Relaxed point defects in Y2Zr2N3 (C2/m)

Each is one defect in a periodic cell, named by the atoms that it adds and removes. Nearby atoms may have rearranged, and its site needn't be the most stable one. Unless it was free, the lattice is the bulk crystal's, which may come from another functional.

One interstitial Se atom (N30SeY20Zr20), relaxed in r2SCAN with the lattice free:
71
Lattice="-4.2754 -8.4992 -5.6488 11.4708 0 0.0468 -22.9416 -16.9984 -0.0936" pbc="T T T"
N -21.483 -23.8 -5.704
N -10.008 -20.393 -5.664
N -9.997 -17.005 -5.628
N -9.997 -13.596 -5.628
N 1.462 -10.208 -5.617
Y -17.453 -23.8 -5.222
Y -23.071 -22.093 -4.935
Y -17.334 -20.403 -4.944
Y -11.596 -18.7 -4.902
Y -11.573 -15.3 -4.89
Y -0.125 -11.901 -4.855
Y -5.864 -10.198 -4.897
Y -5.828 -17.02 -4.813
Y -5.828 -13.581 -4.813
Y -0.129 -8.508 -4.841
N -19.043 -22.11 -4.286
N -13.273 -17.005 -4.257
N -13.254 -20.392 -4.236
N -19 -18.716 -4.241
N -1.802 -13.596 -4.21
N -7.529 -11.885 -4.194
N -1.783 -10.209 -4.189
N 3.898 -8.491 -4.192
N -1.806 -6.801 -4.178
N -7.467 -15.3 -4.069
Zr -14.628 -15.3 -3.756
Zr -14.637 -22.1 -3.717
Zr -20.382 -20.404 -3.735
Zr -14.644 -18.73 -3.72
Zr -3.173 -11.871 -3.673
Zr -8.912 -10.197 -3.689
Zr -3.166 -8.501 -3.67
Zr 2.545 -6.801 -3.672
Zr -8.917 -17.029 -3.624
Zr -8.917 -13.572 -3.624
Se -5.002 -6.801 -2.84
Zr -18.302 -18.73 -2.054
Zr -12.558 -17.029 -2.103
Zr -12.558 -13.572 -2.103
Zr -6.847 -15.3 -1.971
Zr -6.831 -11.871 -2.007
Zr -1.093 -10.197 -1.992
Zr -6.838 -8.501 -2.01
Zr -1.079 -6.801 -1.962
Zr 4.633 -5.101 -1.963
Zr -1.093 -3.405 -1.992
N -14.008 -15.3 -1.658
N -13.946 -18.716 -1.533
N -19.673 -17.005 -1.517
N -8.203 -13.596 -1.47
N -13.946 -11.885 -1.533
N -8.222 -10.209 -1.491
N 3.272 -6.801 -1.456
N -2.432 -8.491 -1.441
N -2.432 -5.111 -1.441
N 3.249 -3.394 -1.444
Y -15.647 -17.02 -0.914
Y -15.647 -13.581 -0.914
Y -9.903 -15.3 -0.837
Y -9.879 -11.901 -0.825
Y -4.141 -10.198 -0.783
Y -9.875 -8.508 -0.839
Y 1.596 -5.094 -0.792
Y 1.591 -1.701 -0.778
Y 7.33 -3.404 -0.736
Y -4.023 -6.801 -0.505
N -11.478 -17.005 -0.099
N -11.478 -13.596 -0.099
N -11.467 -10.208 -0.063
N 0.008 -6.801 -0.023
N 0.004 -3.394 -0.016
